Relaxed point defects in TiN2Zn (P3m1)

Each is one defect in a periodic cell, named by the atoms that it adds and removes. Nearby atoms may have rearranged, and its site needn't be the most stable one. Unless it was free, the lattice is the bulk crystal's, which may come from another functional.

N in place of one Ti atom (N33Ti15Zn16, charge -2, atomic moments summing to 0.8 μB), loosely relaxed in r2SCAN+rVV10:
64
Lattice="7.6451 2.6483 -5.1901 -1.529 7.945 -5.1901 7.6451 2.6483 5.1901" pbc="T T T"
Zn 6.103 8.94 -8.112
N 7.662 6.162 -6.162
N 6.123 8.821 -6.168
N 4.631 6.125 -6.117
N 3.102 8.825 -6.082
N 9.173 8.825 -6.13
N 10.697 11.475 -6.106
Ti 9.036 10.58 -5.259
Ti 6.169 5.127 -5.17
Ti 4.529 7.858 -5.184
Ti 7.55 7.895 -5.223
Ti 10.619 7.912 -5.182
Ti 1.456 8.014 -5.201
Ti 12.072 10.604 -5.001
N 4.617 9.741 -3.955
N 4.659 4.383 -3.93
N 7.66 4.545 -3.896
N 0.129 6.977 -3.87
N 3.171 7.041 -3.894
N 6.173 7.124 -3.913
N 9.233 7.088 -3.921
N 7.669 9.741 -3.944
N 10.717 9.672 -3.886
N 12.052 12.241 -3.793
Zn 9.084 3.467 -2.962
Zn 6.243 3.444 -2.943
Zn 3.106 3.554 -2.852
Zn 10.722 6.14 -2.861
Zn 1.645 6.16 -2.854
Zn 4.692 6.153 -2.851
Zn 7.706 6.251 -2.852
Zn 9.162 8.83 -2.862
Zn 6.114 8.875 -2.873
Zn 3.088 8.825 -2.845
Zn 12.287 8.798 -2.836
Zn 10.57 11.409 -2.77
N 1.778 1.025 -1.048
N 9.151 3.548 -1.002
N 6.113 3.556 -0.991
N 3.105 3.564 -0.944
N 14.016 5.957 -0.946
N 4.577 6.224 -0.928
N 10.727 6.165 -0.943
N 7.62 6.264 -0.941
N 9.183 8.844 -0.943
N 6.038 9.157 -0.939
N 5.785 10.416 -0.466
Ti 7.551 2.639 -0.056
Ti 6.059 5.388 -0.054
Ti 10.66 7.907 -0.051
Ti 1.482 2.575 -0.019
Ti 4.583 2.675 -0.028
Ti 9.075 5.349 -0.046
Ti 7.568 8.137 0.044
Ti 12.142 5.186 0.164
N 10.678 4.42 1.246
N 7.657 4.456 1.233
N 3.082 1.739 1.284
N 4.625 4.406 1.277
N 9.245 7.043 1.255
N 6.125 7.093 1.252
Zn 6.13 3.544 2.312
Zn 9.119 3.558 2.285
Zn 7.671 6.233 2.299

N in place of one Ti atom (N33Ti15Zn16, charge -4, atomic moments summing to 0.8 μB), loosely relaxed in r2SCAN+rVV10:
64
Lattice="7.6451 2.6483 -5.1901 -1.529 7.945 -5.1901 7.6451 2.6483 5.1901" pbc="T T T"
Zn 6.125 8.925 -8.139
N 6.155 8.812 -6.193
N 4.584 6.17 -6.109
N 7.685 6.223 -6.105
N 3.051 8.811 -6.133
N 9.201 8.808 -6.091
N 10.689 11.329 -6.15
Ti 6.145 10.526 -5.313
Ti 9.074 5.221 -5.176
Ti 4.515 7.907 -5.181
Ti 7.661 7.942 -5.197
Ti 1.383 7.998 -5.18
Ti 9.233 10.636 -5.154
Ti 10.693 7.934 -5.148
Ti 6.115 5.334 -4.954
N 4.596 9.653 -4.052
N 1.612 4.376 -3.89
N 3.149 7.039 -3.896
N 6.134 7.119 -3.89
N 9.205 7.101 -3.881
N 7.613 9.713 -3.921
N 10.688 9.685 -3.875
N 12.146 12.3 -3.889
N 4.616 4.425 -3.81
N 7.692 4.578 -3.793
N 0.148 6.982 -3.844
Zn 6.25 3.468 -2.917
Zn 9.11 3.467 -2.911
Zn 3.066 8.822 -2.871
Zn 6.089 8.888 -2.86
Zn 3.108 3.49 -2.827
Zn 1.635 6.14 -2.816
Zn 10.709 6.14 -2.849
Zn 4.629 6.197 -2.789
Zn 7.685 6.302 -2.793
Zn 12.247 8.829 -2.84
Zn 9.16 8.854 -2.831
Zn 10.675 11.436 -2.844
N 1.65 0.971 -0.984
N 6.135 3.536 -0.966
N 9.204 3.528 -0.963
N 6.162 8.587 -0.995
N 3.065 3.547 -0.911
N 4.599 6.149 -0.892
N 7.687 6.159 -0.899
N 10.75 6.182 -0.923
N 9.186 8.823 -0.914
N 13.839 6.467 -0.802
Ti 4.567 2.63 -0.097
Ti 9.211 5.301 0.001
Ti 12.361 5.304 0.045
Ti 6.149 5.363 -0.047
Ti 10.693 7.947 -0.004
Ti 4.66 8.028 -0.019
Ti 7.607 8.051 0.049
N 3.077 1.734 1.283
N 4.572 4.41 1.288
N 10.709 4.389 1.261
N 7.694 4.459 1.275
N 6.135 7.054 1.301
Zn 6.154 3.518 2.002
Zn 9.141 3.512 2.325
Zn 7.681 6.21 2.354
N 6.065 2.755 3.75

Zn in place of one N atom (N31Ti16Zn17, charge +3), loosely relaxed in r2SCAN+rVV10:
64
Lattice="7.6451 2.6483 -5.1901 -1.529 7.945 -5.1901 7.6451 2.6483 5.1901" pbc="T T T"
Zn 6.106 8.786 -8.085
N 4.578 6.194 -6.194
N 3.072 8.841 -6.192
N 6.119 8.847 -6.172
N 9.17 8.84 -6.194
N 10.691 11.479 -6.197
N 7.655 6.135 -6.096
Ti 6.005 5.392 -5.26
Ti 1.55 7.991 -5.306
Ti 4.588 8.021 -5.267
Ti 7.628 7.964 -5.32
Ti 9.157 10.637 -5.284
Ti 12.164 10.606 -5.249
Ti 6.157 10.605 -5.057
N 4.589 4.418 -3.99
N -0.025 7.003 -4.005
N 3.042 7.036 -3.99
N 6.095 7.06 -3.985
N 9.225 7.067 -3.986
N 4.58 9.702 -3.965
N 7.636 9.701 -3.963
N 10.698 9.711 -3.996
N 12.238 12.302 -3.999
Zn 5.826 3.315 -2.922
Zn 9.455 3.33 -2.942
Zn 3.058 3.546 -2.905
Zn 1.542 6.14 -2.918
Zn 4.583 6.18 -2.894
Zn 10.711 6.169 -2.894
Zn 7.665 6.549 -2.927
Zn 3.073 8.788 -2.927
Zn 6.084 8.815 -2.907
Zn 12.198 8.816 -2.908
Zn 9.186 8.862 -2.92
Zn 10.67 11.443 -2.918
Zn 7.64 4.422 -2.012
N 6.134 3.535 -0.995
N 9.161 3.536 -1.002
N 3.083 3.556 -0.997
N 4.593 6.178 -0.975
N 7.642 6.172 -0.995
N 10.691 6.176 -0.98
N 6.111 8.799 -0.997
N 9.178 8.821 -0.998
N 1.493 0.91 -0.906
N 13.808 6.209 -0.904
Ti 1.673 2.736 -0.069
Ti 3.039 5.365 -0.059
Ti 12.242 5.355 -0.124
Ti 10.674 8.013 -0.053
Ti 6.137 10.444 -0.082
Ti 4.668 2.72 -0.036
Ti 7.676 7.917 -0.041
Ti 6.056 5.391 0.086
Ti 9.262 5.352 0.07
N 3.07 1.768 1.192
N 4.615 4.394 1.234
N 10.689 4.415 1.225
N 6.127 7.014 1.244
N 9.161 7.043 1.225
N 7.656 4.381 1.25
Zn 6.121 3.532 2.362
Zn 9.18 3.528 2.359
Zn 7.637 6.122 2.358

Zn in place of one N atom (N31Ti16Zn17, charge +5), loosely relaxed in r2SCAN+rVV10:
64
Lattice="7.6451 2.6483 -5.1901 -1.529 7.945 -5.1901 7.6451 2.6483 5.1901" pbc="T T T"
Zn 6.094 8.79 -8.066
Zn 8.041 11.195 -8.047
N 4.554 6.212 -6.224
N 3.062 8.845 -6.216
N 6.116 8.849 -6.157
N 9.172 8.847 -6.201
N 10.696 11.477 -6.209
N 7.653 6.127 -6.103
Ti 5.958 5.412 -5.306
Ti 7.622 7.919 -5.339
Ti 1.526 8.01 -5.327
Ti 4.535 8.016 -5.282
Ti 9.19 10.623 -5.273
Ti 6.171 10.511 -5.038
N 4.644 4.422 -3.994
N -0.052 7.024 -3.995
N 6.132 7.01 -3.98
N 9.201 7.041 -3.998
N 3.057 7.06 -4.007
N 4.575 9.714 -3.979
N 7.625 9.719 -3.954
N 10.693 9.71 -4.022
N 12.27 12.332 -4.007
Zn 3.063 3.576 -2.935
Zn 1.575 6.147 -2.918
Zn 4.592 6.177 -2.895
Zn 10.688 6.165 -2.889
Zn 3.08 8.811 -2.935
Zn 6.059 8.804 -2.926
Zn 12.18 8.803 -2.921
Zn 9.185 8.876 -2.94
Zn 10.672 11.428 -2.938
Zn 5.71 3.235 -2.848
Zn 7.683 6.678 -2.828
Zn 7.63 4.423 -1.846
N 6.126 3.533 -1.014
N 9.153 3.538 -1.012
N 3.111 3.557 -1.041
N 4.597 6.183 -0.975
N 7.637 6.164 -0.985
N 10.698 6.184 -0.976
N 6.128 8.779 -1.027
N 9.159 8.816 -1.02
N 1.478 0.911 -0.908
N 13.826 6.215 -0.923
Ti 1.706 2.749 -0.123
Ti 3.042 5.365 -0.092
Ti 12.264 5.37 -0.139
Ti 4.521 7.936 -0.08
Ti 10.651 8.009 -0.071
Ti 6.119 10.403 -0.127
Ti 4.668 2.737 -0.019
Ti 7.688 7.947 -0.014
Ti 9.288 5.339 0.115
Ti 6.071 5.397 0.16
N 3.02 1.767 1.2
N 4.609 4.379 1.225
N 7.654 4.402 1.247
N 10.69 4.41 1.223
N 9.168 7.066 1.218
N 6.127 7.023 1.26
Zn 6.136 3.549 2.355
Zn 9.168 3.546 2.366
Zn 7.653 6.131 2.366

Zn in place of one N atom (N31Ti16Zn17, charge -1), loosely relaxed in r2SCAN+rVV10:
64
Lattice="7.6451 2.6483 -5.1901 -1.529 7.945 -5.1901 7.6451 2.6483 5.1901" pbc="T T T"
Zn 6.134 8.855 -8.092
Zn 8.115 11.258 -8.006
N 4.565 6.197 -6.166
N 3.061 8.837 -6.158
N 6.114 8.844 -6.185
N 9.15 8.848 -6.173
N 10.681 11.484 -6.175
N 7.643 6.149 -6.07
Ti 1.527 7.937 -5.302
Ti 3.081 5.325 -5.209
Ti 6.061 5.349 -5.205
Ti 9.218 5.374 -5.179
Ti 4.563 7.959 -5.226
Ti 7.591 8.036 -5.246
Ti 10.636 8.024 -5.226
Ti 9.071 10.675 -5.203
Ti 12.176 10.655 -5.201
N 4.484 4.391 -3.954
N 3.092 7.046 -3.962
N 6.099 7.134 -3.955
N 9.248 7.132 -3.958
N 10.758 9.672 -3.957
N 12.2 12.26 -3.959
N 0.084 6.991 -3.942
N 4.665 9.743 -3.943
N 7.702 9.697 -3.943
Zn 7.666 4.324 -3.364
Zn 2.972 3.451 -2.868
Zn 1.614 6.089 -2.892
Zn 4.64 6.153 -2.886
Zn 10.729 6.196 -2.887
Zn 7.68 6.553 -2.854
Zn 3.211 8.8 -2.892
Zn 12.272 8.809 -2.892
Zn 6.147 8.89 -2.883
Zn 9.239 8.871 -2.874
Zn 10.681 11.375 -2.879
Zn 5.694 3.278 -2.842
N 3.101 3.574 -0.961
N 6.146 3.568 -1.01
N 9.159 3.553 -0.984
N 4.585 6.186 -0.981
N 7.642 6.173 -0.979
N 10.685 6.185 -0.98
N 6.101 8.765 -0.973
N 9.171 8.826 -0.962
N 1.514 0.899 -0.919
N 13.77 6.191 -0.914
Ti 12.156 5.314 -0.095
Ti 6.088 10.54 -0.082
Ti 4.52 2.68 0.015
Ti 7.541 2.7 -0.041
Ti 6.035 5.356 -0.047
Ti 9.07 5.381 0.015
Ti 7.601 7.983 0.013
N 7.676 4.397 1.247
N 10.727 4.362 1.242
N 3.203 1.761 1.26
N 4.643 4.407 1.251
N 6.14 7.045 1.256
N 9.164 7 1.267
Zn 9.171 3.519 2.336
Zn 6.144 3.554 2.342
Zn 7.615 6.156 2.369

Zn in place of one N atom (N31Ti16Zn17, charge +4, atomic moments summing to 0.6 μB), loosely relaxed in r2SCAN+rVV10:
64
Lattice="7.6451 2.6483 -5.1901 -1.529 7.945 -5.1901 7.6451 2.6483 5.1901" pbc="T T T"
Zn 6.103 8.788 -8.081
Zn 7.994 11.234 -8.083
N 4.569 6.2 -6.205
N 3.068 8.849 -6.2
N 6.116 8.845 -6.167
N 9.17 8.844 -6.197
N 10.689 11.477 -6.201
N 7.656 6.129 -6.1
Ti 5.985 5.403 -5.278
Ti 7.623 7.944 -5.33
Ti 1.539 8.002 -5.318
Ti 4.569 8.025 -5.274
Ti 9.171 10.633 -5.276
Ti 6.168 10.579 -5.037
N 4.617 4.417 -3.993
N -0.037 7.016 -4.006
N 3.046 7.038 -3.999
N 6.113 7.038 -3.986
N 9.221 7.052 -3.993
N 4.577 9.703 -3.973
N 7.633 9.704 -3.962
N 10.695 9.712 -4.008
N 12.252 12.316 -4.007
Zn 5.759 3.267 -2.873
Zn 3.057 3.561 -2.918
Zn 1.548 6.138 -2.92
Zn 4.59 6.178 -2.895
Zn 10.706 6.168 -2.891
Zn 7.676 6.63 -2.874
Zn 3.077 8.788 -2.931
Zn 6.072 8.81 -2.915
Zn 12.193 8.813 -2.914
Zn 9.186 8.869 -2.928
Zn 10.67 11.435 -2.926
Zn 7.634 4.421 -1.954
N 6.134 3.538 -0.997
N 9.156 3.541 -1.005
N 3.093 3.555 -1.012
N 4.594 6.179 -0.973
N 7.641 6.164 -0.993
N 10.693 6.179 -0.977
N 6.119 8.791 -1.008
N 9.168 8.82 -1.005
N 1.489 0.913 -0.909
N 13.814 6.212 -0.909
Ti 1.688 2.745 -0.094
Ti 3.037 5.37 -0.073
Ti 12.251 5.365 -0.132
Ti 4.516 7.951 -0.069
Ti 10.659 8.021 -0.058
Ti 6.132 10.425 -0.105
Ti 4.672 2.727 -0.023
Ti 7.679 7.919 -0.029
Ti 9.277 5.35 0.083
Ti 6.055 5.392 0.111
N 3.05 1.769 1.192
N 4.615 4.389 1.23
N 7.655 4.382 1.25
N 10.689 4.415 1.224
N 6.129 7.016 1.243
N 9.162 7.05 1.22
Zn 6.124 3.534 2.362
Zn 9.176 3.533 2.361
Zn 7.637 6.118 2.358

Zn in place of one Ti atom (N32Ti15Zn17, charge -2), loosely relaxed in r2SCAN+rVV10:
64
Lattice="7.6451 2.6483 -5.1901 -1.529 7.945 -5.1901 7.6451 2.6483 5.1901" pbc="T T T"
Zn 6.143 8.88 -8.082
N 4.576 6.183 -6.134
N 7.64 6.179 -6.138
N 3.06 8.83 -6.12
N 6.108 8.827 -6.149
N 9.163 8.836 -6.121
N 10.708 11.478 -6.133
Ti 6.057 5.251 -5.212
Ti 9.079 5.312 -5.161
Ti 4.512 7.928 -5.2
Ti 1.433 7.987 -5.19
Ti 7.558 7.953 -5.194
Ti 10.653 7.985 -5.205
Ti 9.102 10.616 -5.187
Ti 12.196 10.691 -5.157
N 4.648 4.387 -3.918
N 7.68 4.479 -3.898
N 0.098 7.016 -3.876
N 3.138 7.036 -3.901
N 6.15 7.078 -3.933
N 9.203 7.05 -3.915
N 4.619 9.714 -3.93
N 7.681 9.698 -3.927
N 10.72 9.672 -3.92
N 12.174 12.288 -3.878
Zn 3.121 3.492 -2.858
Zn 6.214 3.478 -2.909
Zn 9.143 3.501 -2.892
Zn 4.658 6.159 -2.859
Zn 10.721 6.17 -2.865
Zn 3.089 8.815 -2.864
Zn 6.127 8.83 -2.888
Zn 9.188 8.799 -2.858
Zn 12.259 8.825 -2.863
Zn 1.6 6.16 -2.843
Zn 7.657 6.198 -2.841
Zn 10.67 11.435 -2.843
N 1.643 0.955 -0.995
N 6.111 3.537 -0.968
N 9.168 3.535 -0.955
N 13.648 6.239 -1.005
N 6.108 8.735 -0.988
N 3.06 3.542 -0.941
N 4.578 6.173 -0.942
N 7.646 6.186 -0.924
N 10.69 6.19 -0.942
N 9.167 8.828 -0.938
Ti 4.509 2.674 -0.027
Ti 7.551 2.668 -0.025
Ti 6.058 5.342 -0.026
Ti 9.135 5.311 -0.016
Ti 12.234 5.328 -0.027
Ti 7.558 8.01 0
Ti 10.625 7.961 -0.004
N 3.1 1.746 1.28
N 4.6 4.41 1.252
N 7.662 4.402 1.257
N 10.704 4.388 1.255
N 6.16 7.048 1.281
N 9.249 7.036 1.28
Zn 6.12 3.539 2.29
Zn 9.178 3.532 2.302
Zn 7.694 6.183 2.324
Zn 7.637 2.677 4.909

Ti in place of one N atom (N31Ti17Zn16, charge +1), loosely relaxed in r2SCAN+rVV10:
64
Lattice="7.6451 2.6483 -5.1901 -1.529 7.945 -5.1901 7.6451 2.6483 5.1901" pbc="T T T"
Zn 6.115 8.785 -8.081
N 4.597 6.182 -6.156
N 3.084 8.835 -6.18
N 6.112 8.834 -6.173
N 9.154 8.836 -6.188
N 10.688 11.489 -6.193
N 7.658 6.135 -6.07
Ti 1.572 7.946 -5.32
Ti 7.628 7.996 -5.312
Ti 6.051 5.354 -5.22
Ti 4.594 7.991 -5.232
Ti 10.652 8.032 -5.229
Ti 12.138 10.626 -5.236
Ti 9.065 10.662 -5.206
Ti 6.111 10.585 -5.078
N 4.538 4.433 -3.97
N -0.003 6.988 -3.985
N 3.038 7.052 -3.986
N 6.07 7.093 -3.962
N 9.243 7.086 -3.966
N 10.72 9.696 -3.952
N 12.227 12.273 -3.975
N 4.594 9.698 -3.93
N 7.662 9.683 -3.935
Zn 5.803 3.322 -3.001
Zn 9.52 3.312 -2.981
Zn 7.652 6.587 -2.976
Zn 3.04 3.53 -2.873
Zn 1.552 6.135 -2.905
Zn 4.574 6.184 -2.877
Zn 10.724 6.172 -2.884
Zn 3.097 8.792 -2.907
Zn 6.102 8.847 -2.873
Zn 12.213 8.831 -2.87
Zn 9.211 8.861 -2.892
Zn 10.677 11.426 -2.898
Ti 7.634 4.42 -1.862
N 9.166 3.539 -1.059
N 3.072 3.561 -0.966
N 6.114 3.57 -1.038
N 4.559 6.192 -0.966
N 7.617 6.158 -1.025
N 10.697 6.187 -0.977
N 6.101 8.802 -0.969
N 9.179 8.805 -0.983
N 1.507 0.898 -0.894
N 13.807 6.2 -0.879
Ti 12.198 5.307 -0.135
Ti 1.66 2.715 -0.028
Ti 4.653 2.702 -0.002
Ti 7.661 7.883 -0.002
Ti 10.705 7.982 -0.033
Ti 6.147 10.459 -0.04
Ti 9.225 5.339 0.088
Ti 5.991 5.384 0.119
N 3.113 1.776 1.204
N 4.63 4.403 1.272
N 7.667 4.382 1.277
N 10.719 4.409 1.256
N 6.139 7.014 1.276
N 9.171 7.042 1.266
Zn 6.142 3.529 2.383
Zn 9.182 3.527 2.367
Zn 7.653 6.127 2.381

Ti in place of one N atom (N31Ti17Zn16, charge +5), loosely relaxed in r2SCAN+rVV10:
64
Lattice="7.6451 2.6483 -5.1901 -1.529 7.945 -5.1901 7.6451 2.6483 5.1901" pbc="T T T"
Zn 6.109 8.826 -8.057
N 4.596 6.182 -6.181
N 3.084 8.847 -6.203
N 6.12 8.85 -6.15
N 9.172 8.855 -6.193
N 10.683 11.468 -6.193
N 7.655 6.137 -6.084
Ti 1.559 7.944 -5.347
Ti 7.626 7.94 -5.337
Ti 4.581 7.977 -5.275
Ti 6.016 5.366 -5.218
Ti 9.21 10.588 -5.246
Ti 6.138 10.492 -4.958
N 4.596 4.415 -3.967
N 0.017 6.983 -3.994
N 3.061 7.048 -4.005
N 6.106 7.056 -3.964
N 9.234 7.089 -3.986
N 10.674 9.721 -4.008
N 12.237 12.288 -3.989
N 4.591 9.717 -3.949
N 7.63 9.72 -3.948
Zn 9.501 3.344 -3.016
Zn 5.67 3.203 -2.872
Zn 3.042 3.572 -2.874
Zn 1.591 6.156 -2.904
Zn 4.594 6.172 -2.874
Zn 10.699 6.185 -2.869
Zn 7.696 6.718 -2.883
Zn 3.105 8.769 -2.911
Zn 6.063 8.812 -2.866
Zn 9.19 8.888 -2.917
Zn 12.166 8.859 -2.884
Zn 10.659 11.419 -2.92
Ti 7.618 4.424 -1.849
N 9.091 3.581 -1.066
N 3.093 3.526 -0.979
N 6.18 3.569 -1.026
N 7.641 6.099 -1.026
N 4.598 6.175 -0.957
N 10.696 6.172 -0.959
N 6.139 8.805 -0.972
N 9.176 8.797 -1.006
N 1.503 0.9 -0.887
N 13.815 6.201 -0.896
Ti 1.618 2.706 -0.05
Ti 3.034 5.332 -0.084
Ti 12.252 5.335 -0.136
Ti 4.553 7.95 -0.076
Ti 10.687 7.983 -0.06
Ti 4.57 2.647 0.024
Ti 7.656 7.982 0.033
Ti 6.12 10.491 -0.049
Ti 5.991 5.377 0.213
Ti 9.302 5.358 0.183
N 3.144 1.783 1.188
N 4.612 4.407 1.246
N 10.681 4.408 1.226
N 9.159 7.047 1.244
N 7.646 4.39 1.281
N 6.127 7.038 1.262
Zn 9.162 3.546 2.387
Zn 6.124 3.552 2.384
Zn 7.631 6.123 2.385

Ti in place of one N atom (N31Ti17Zn16, charge +7), loosely relaxed in r2SCAN+rVV10:
64
Lattice="7.6451 2.6483 -5.1901 -1.529 7.945 -5.1901 7.6451 2.6483 5.1901" pbc="T T T"
Zn 6.082 8.824 -8.048
Zn 8.258 11.109 -7.992
N 4.553 6.209 -6.202
N 3.068 8.883 -6.203
N 9.17 8.869 -6.187
N 10.674 11.467 -6.183
N 7.649 6.133 -6.093
N 6.113 8.854 -6.141
Ti 1.528 7.966 -5.357
Ti 5.964 5.398 -5.286
Ti 7.619 7.924 -5.338
Ti 4.548 8.005 -5.289
Ti 9.228 10.582 -5.185
Ti 6.163 10.504 -4.987
N 4.64 4.417 -3.966
N -0.028 7.026 -3.985
N 6.131 7.019 -3.968
N 9.203 7.04 -3.987
N 3.047 7.061 -4.007
N 4.58 9.73 -3.966
N 10.687 9.718 -4.011
N 12.266 12.348 -3.986
N 7.635 9.729 -3.946
Zn 3.012 3.572 -2.905
Zn 1.64 6.102 -2.891
Zn 4.604 6.167 -2.888
Zn 10.67 6.182 -2.859
Zn 3.174 8.759 -2.893
Zn 6.055 8.829 -2.906
Zn 12.183 8.834 -2.899
Zn 9.21 8.895 -2.917
Zn 10.661 11.401 -2.918
Zn 5.523 3.142 -2.765
Zn 7.684 6.865 -2.784
Ti 7.611 4.417 -1.948
N 9.056 3.598 -1.069
N 3.126 3.542 -1.011
N 6.223 3.597 -1.031
N 7.638 6.04 -1.04
N 4.602 6.176 -0.966
N 10.693 6.178 -0.951
N 6.142 8.773 -1.008
N 9.136 8.793 -1.006
N 1.477 0.916 -0.874
N 13.818 6.214 -0.901
Ti 1.678 2.753 -0.128
Ti 3.056 5.351 -0.099
Ti 12.265 5.353 -0.132
Ti 4.547 7.921 -0.088
Ti 10.646 7.999 -0.073
Ti 6.107 10.418 -0.12
Ti 4.596 2.652 0.097
Ti 7.664 7.966 0.1
Ti 9.304 5.333 0.152
Ti 6.032 5.358 0.208
N 3.074 1.789 1.199
N 4.605 4.402 1.232
N 10.677 4.407 1.234
N 6.125 7.042 1.244
N 9.147 7.052 1.223
N 7.638 4.398 1.275
Zn 6.128 3.57 2.388
Zn 9.141 3.56 2.396
Zn 7.617 6.118 2.383

Ti in place of one N atom (N31Ti17Zn16, charge -1), loosely relaxed in r2SCAN+rVV10:
64
Lattice="7.6451 2.6483 -5.1901 -1.529 7.945 -5.1901 7.6451 2.6483 5.1901" pbc="T T T"
Zn 6.116 8.818 -8.073
N 4.59 6.185 -6.158
N 3.086 8.814 -6.178
N 6.116 8.83 -6.173
N 9.166 8.825 -6.184
N 10.698 11.484 -6.184
N 7.654 6.144 -6.06
Ti 1.584 7.932 -5.31
Ti 7.643 8.016 -5.306
Ti 6.03 5.357 -5.226
Ti 4.597 8.002 -5.227
Ti 10.712 8.038 -5.224
Ti 12.169 10.583 -5.232
Ti 9.06 10.67 -5.202
N 4.525 4.444 -3.967
N -0.015 7.015 -3.981
N 3.023 7.073 -3.974
N 6.049 7.097 -3.958
N 9.241 7.09 -3.968
N 12.229 12.278 -3.973
N 4.58 9.71 -3.917
N 7.673 9.683 -3.926
N 10.743 9.684 -3.949
Zn 5.779 3.321 -3.012
Zn 9.522 3.338 -2.997
Zn 7.642 6.576 -3.01
Zn 3.021 3.523 -2.886
Zn 1.536 6.164 -2.902
Zn 4.548 6.195 -2.882
Zn 10.714 6.18 -2.879
Zn 3.081 8.816 -2.901
Zn 9.231 8.848 -2.889
Zn 12.254 8.818 -2.881
Zn 6.103 8.859 -2.884
Zn 10.693 11.416 -2.894
Ti 7.636 4.412 -1.885
N 6.1 3.523 -1.085
N 9.178 3.519 -1.083
N 7.634 6.193 -1.082
N 3.073 3.566 -0.977
N 4.575 6.186 -0.981
N 10.694 6.185 -0.978
N 6.093 8.801 -0.979
N 9.2 8.821 -0.984
N 1.502 0.905 -0.891
N 13.795 6.197 -0.864
Ti 12.173 5.291 -0.133
Ti 1.674 2.723 -0.031
Ti 4.695 2.739 0.012
Ti 7.631 7.803 0.01
Ti 10.667 7.944 -0.043
Ti 6.156 10.444 -0.036
Ti 7.643 2.697 0.098
Ti 6.125 5.3 0.089
Ti 9.133 5.275 0.084
N 3.1 1.795 1.205
N 4.61 4.397 1.289
N 10.723 4.397 1.267
N 6.139 7.048 1.288
N 9.162 7.064 1.269
N 7.655 4.398 1.359
Zn 6.111 3.527 2.402
Zn 9.197 3.513 2.381
Zn 7.643 6.176 2.398

Ti in place of one N atom (N31Ti17Zn16, charge +2, atomic moments summing to 0.9 μB), loosely relaxed in r2SCAN+rVV10:
64
Lattice="7.6451 2.6483 -5.1901 -1.529 7.945 -5.1901 7.6451 2.6483 5.1901" pbc="T T T"
Zn 8.017 11.234 -8.156
Zn 6.11 8.79 -8.079
N 4.596 6.186 -6.161
N 3.083 8.842 -6.181
N 6.111 8.844 -6.17
N 9.152 8.844 -6.188
N 10.689 11.489 -6.195
N 7.656 6.136 -6.072
Ti 1.567 7.957 -5.321
Ti 7.624 7.987 -5.315
Ti 6.043 5.361 -5.219
Ti 4.598 7.99 -5.234
Ti 10.653 8.022 -5.239
Ti 9.074 10.646 -5.21
Ti 12.129 10.624 -5.243
N 4.553 4.434 -3.974
N -0.004 6.978 -3.989
N 3.043 7.049 -3.989
N 6.076 7.084 -3.968
N 9.243 7.081 -3.968
N 10.711 9.7 -3.961
N 12.223 12.272 -3.98
N 4.592 9.697 -3.934
N 7.659 9.686 -3.937
Zn 5.778 3.3 -2.985
Zn 7.658 6.59 -2.971
Zn 3.053 3.54 -2.874
Zn 1.565 6.134 -2.904
Zn 4.578 6.185 -2.872
Zn 10.718 6.164 -2.884
Zn 3.106 8.789 -2.909
Zn 6.103 8.841 -2.875
Zn 12.19 8.832 -2.868
Zn 9.202 8.858 -2.898
Zn 10.668 11.426 -2.903
Ti 7.636 4.422 -1.851
N 9.166 3.557 -1.06
N 3.07 3.561 -0.969
N 6.118 3.583 -1.047
N 7.614 6.14 -1.026
N 4.568 6.188 -0.959
N 10.693 6.187 -0.975
N 6.109 8.8 -0.968
N 9.177 8.803 -0.984
N 1.504 0.897 -0.892
N 13.806 6.201 -0.885
Ti 12.212 5.314 -0.147
Ti 1.661 2.717 -0.032
Ti 4.656 2.687 -0.012
Ti 7.662 7.919 -0.015
Ti 10.705 7.983 -0.036
Ti 6.138 10.465 -0.045
Ti 7.642 2.647 0.123
Ti 9.254 5.352 0.127
Ti 5.976 5.401 0.173
N 3.104 1.77 1.2
N 4.634 4.397 1.265
N 7.667 4.383 1.277
N 10.703 4.414 1.251
N 6.14 7.01 1.272
N 9.17 7.046 1.259
Zn 6.146 3.521 2.383
Zn 9.176 3.518 2.373
Zn 7.656 6.126 2.386

Ti in place of one N atom (N31Ti17Zn16, charge +6, atomic moments summing to 0.6 μB), loosely relaxed in r2SCAN+rVV10:
64
Lattice="7.6451 2.6483 -5.1901 -1.529 7.945 -5.1901 7.6451 2.6483 5.1901" pbc="T T T"
Zn 6.092 8.823 -8.054
Zn 8.177 11.161 -8.053
N 4.58 6.193 -6.191
N 3.078 8.866 -6.201
N 9.17 8.864 -6.192
N 10.675 11.468 -6.189
N 7.651 6.136 -6.089
N 6.117 8.853 -6.148
Ti 1.544 7.958 -5.353
Ti 7.622 7.931 -5.338
Ti 4.57 7.989 -5.281
Ti 5.993 5.38 -5.248
Ti 9.219 10.584 -5.206
Ti 6.153 10.503 -4.976
N 4.603 4.416 -3.969
N -0.006 7.005 -3.987
N 6.112 7.047 -3.968
N 3.052 7.054 -4.005
N 9.22 7.069 -3.985
N 4.586 9.729 -3.96
N 10.68 9.72 -4.011
N 12.247 12.317 -3.986
N 7.633 9.727 -3.947
Zn 3.012 3.565 -2.888
Zn 1.616 6.116 -2.901
Zn 4.598 6.17 -2.883
Zn 10.69 6.186 -2.867
Zn 3.148 8.765 -2.903
Zn 6.06 8.829 -2.88
Zn 12.177 8.849 -2.893
Zn 9.203 8.892 -2.915
Zn 10.66 11.408 -2.917
Zn 5.571 3.168 -2.813
Zn 7.686 6.809 -2.83
Ti 7.621 4.417 -1.925
N 9.074 3.589 -1.066
N 3.102 3.53 -0.992
N 6.203 3.584 -1.036
N 7.639 6.066 -1.042
N 4.598 6.178 -0.964
N 10.692 6.175 -0.959
N 6.139 8.799 -0.984
N 9.155 8.795 -1.004
N 1.491 0.908 -0.879
N 13.816 6.209 -0.899
Ti 1.647 2.728 -0.08
Ti 3.043 5.34 -0.094
Ti 12.257 5.346 -0.136
Ti 4.547 7.939 -0.083
Ti 10.671 7.988 -0.067
Ti 6.113 10.457 -0.076
Ti 4.59 2.649 0.059
Ti 7.664 7.973 0.065
Ti 9.299 5.342 0.163
Ti 6.012 5.369 0.198
N 3.108 1.786 1.197
N 4.611 4.406 1.234
N 10.677 4.406 1.229
N 6.125 7.04 1.247
N 9.147 7.047 1.229
N 7.643 4.394 1.274
Zn 6.127 3.568 2.386
Zn 9.148 3.556 2.394
Zn 7.615 6.119 2.382
